Relaxed structures: P4/mmm TiAlN2(001) [rock salt (100)] on I-42d AgAlSe2(103)

14 cells of TiAlN2(001) on 2 of AgAlSe2(103), with [100] along [010]; the film is strained by +2.5% and +2.2% in the plane and −1.3% along its normal. The learned potential PET-MAD placed the film on the substrate, for up to three pairs of terminations. DFT then relaxed up to 6 Å on each side of the interface, with the rest of the substrate held and the rest of the film rigid, and the same atoms of each slab alone.

The strained slab of P4/mmm TiAlN2(001) [rock salt (100)] alone (42 Al, 84 N and 42 Ti atoms), relaxed in r2SCAN+rVV10:
168
Lattice="5.9761 0 0 0 20.969 0 0 0 24" pbc="T T F"
N 2.926 0.923 6.82
N 5.914 0.923 6.82
N 2.926 3.919 6.82
N 5.914 3.919 6.82
N 2.927 6.915 6.82
N 5.915 6.914 6.82
N 2.926 9.91 6.82
N 5.914 9.91 6.82
N 2.926 12.906 6.82
N 5.915 12.905 6.82
N 2.926 15.901 6.82
N 5.914 15.901 6.82
N 2.926 18.897 6.82
N 5.914 18.896 6.82
Al 1.434 2.421 6.935
Al 4.422 2.421 6.935
Al 1.433 5.417 6.935
Al 4.421 5.417 6.935
Al 1.434 8.412 6.935
Al 4.422 8.413 6.935
Al 1.433 11.408 6.935
Al 4.421 11.408 6.935
Al 1.433 14.404 6.935
Al 4.422 14.403 6.935
Al 1.434 17.399 6.935
Al 4.421 17.399 6.935
Al 1.433 20.395 6.935
Al 4.422 20.395 6.935
Ti 2.928 0.923 8.946
Ti 5.916 0.923 8.946
Ti 2.928 3.919 8.946
Ti 5.916 3.919 8.946
Ti 2.928 6.915 8.946
Ti 5.916 6.914 8.946
Ti 2.928 9.91 8.946
Ti 5.916 9.91 8.946
Ti 2.928 12.906 8.946
Ti 5.916 12.906 8.946
Ti 2.928 15.901 8.946
Ti 5.916 15.901 8.946
Ti 2.928 18.897 8.946
Ti 5.916 18.897 8.946
N 1.433 2.421 8.951
N 4.422 2.421 8.952
N 1.434 5.417 8.952
N 4.422 5.417 8.951
N 1.434 8.412 8.951
N 4.422 8.412 8.951
N 1.434 11.408 8.951
N 4.422 11.408 8.952
N 1.433 14.403 8.951
N 4.422 14.403 8.951
N 1.433 17.399 8.951
N 4.421 17.399 8.951
N 1.433 20.395 8.951
N 4.422 20.395 8.951
N 2.928 0.923 11.016
N 5.916 0.923 11.016
Al 1.434 2.421 11.015
Al 4.422 2.421 11.015
N 2.928 3.919 11.016
N 5.916 3.919 11.016
Al 1.434 5.416 11.015
Al 4.422 5.416 11.015
N 2.928 6.914 11.016
N 5.916 6.914 11.016
Al 1.434 8.412 11.015
Al 4.422 8.412 11.015
N 2.928 9.91 11.016
N 5.916 9.91 11.016
Al 1.434 11.408 11.015
Al 4.422 11.408 11.015
N 2.928 12.905 11.016
N 5.916 12.905 11.016
Al 1.434 14.403 11.015
Al 4.422 14.403 11.015
N 2.928 15.901 11.016
N 5.916 15.901 11.016
Al 1.434 17.399 11.015
Al 4.422 17.399 11.015
N 2.928 18.896 11.016
N 5.916 18.896 11.016
Al 1.434 20.394 11.015
Al 4.422 20.394 11.015
Ti 2.928 0.923 13.079
Ti 5.916 0.923 13.079
N 1.434 2.421 13.079
N 4.422 2.421 13.079
Ti 2.928 3.918 13.079
Ti 5.916 3.918 13.079
N 1.434 5.416 13.079
N 4.422 5.416 13.079
Ti 2.928 6.914 13.079
Ti 5.916 6.914 13.079
N 1.434 8.412 13.079
N 4.422 8.412 13.079
Ti 2.928 9.909 13.079
Ti 5.916 9.909 13.079
N 1.434 11.407 13.079
N 4.422 11.407 13.079
Ti 2.928 12.905 13.079
Ti 5.916 12.905 13.079
N 1.434 14.403 13.079
N 4.422 14.403 13.079
Ti 2.928 15.901 13.079
Ti 5.916 15.901 13.079
N 1.434 17.398 13.079
N 4.422 17.398 13.079
Ti 2.928 18.896 13.079
Ti 5.916 18.896 13.079
N 1.434 20.394 13.079
N 4.422 20.394 13.079
N 2.926 0.923 15.13
N 5.914 0.923 15.13
Al 1.436 2.421 15.13
Al 4.424 2.421 15.13
N 2.926 3.918 15.13
N 5.914 3.918 15.13
Al 1.436 5.416 15.13
Al 4.424 5.416 15.13
N 2.926 6.914 15.13
N 5.914 6.914 15.13
Al 1.436 8.412 15.13
Al 4.424 8.412 15.13
N 2.926 9.909 15.13
N 5.914 9.909 15.13
Al 1.436 11.407 15.13
Al 4.424 11.407 15.13
N 2.926 12.905 15.13
N 5.914 12.905 15.13
Al 1.436 14.403 15.13
Al 4.424 14.403 15.13
N 2.926 15.9 15.13
N 5.914 15.9 15.13
Al 1.436 17.398 15.13
Al 4.424 17.398 15.13
N 2.926 18.896 15.13
N 5.914 18.896 15.13
Al 1.436 20.394 15.13
Al 4.424 20.394 15.13
Ti 2.924 0.922 17.109
Ti 5.912 0.922 17.109
N 1.43 2.421 17.145
N 4.418 2.421 17.145
Ti 2.924 3.917 17.109
Ti 5.912 3.917 17.109
N 1.43 5.416 17.145
N 4.418 5.416 17.145
Ti 2.924 6.913 17.109
Ti 5.912 6.913 17.109
N 1.43 8.412 17.145
N 4.418 8.412 17.145
Ti 2.924 9.909 17.109
Ti 5.912 9.909 17.109
N 1.43 11.407 17.145
N 4.418 11.407 17.145
Ti 2.924 12.904 17.109
Ti 5.912 12.904 17.109
N 1.43 14.403 17.145
N 4.418 14.403 17.145
Ti 2.924 15.9 17.109
Ti 5.912 15.9 17.109
N 1.43 17.398 17.145
N 4.418 17.398 17.145
Ti 2.924 18.895 17.109
Ti 5.912 18.895 17.109
N 1.43 20.394 17.145
N 4.418 20.394 17.145
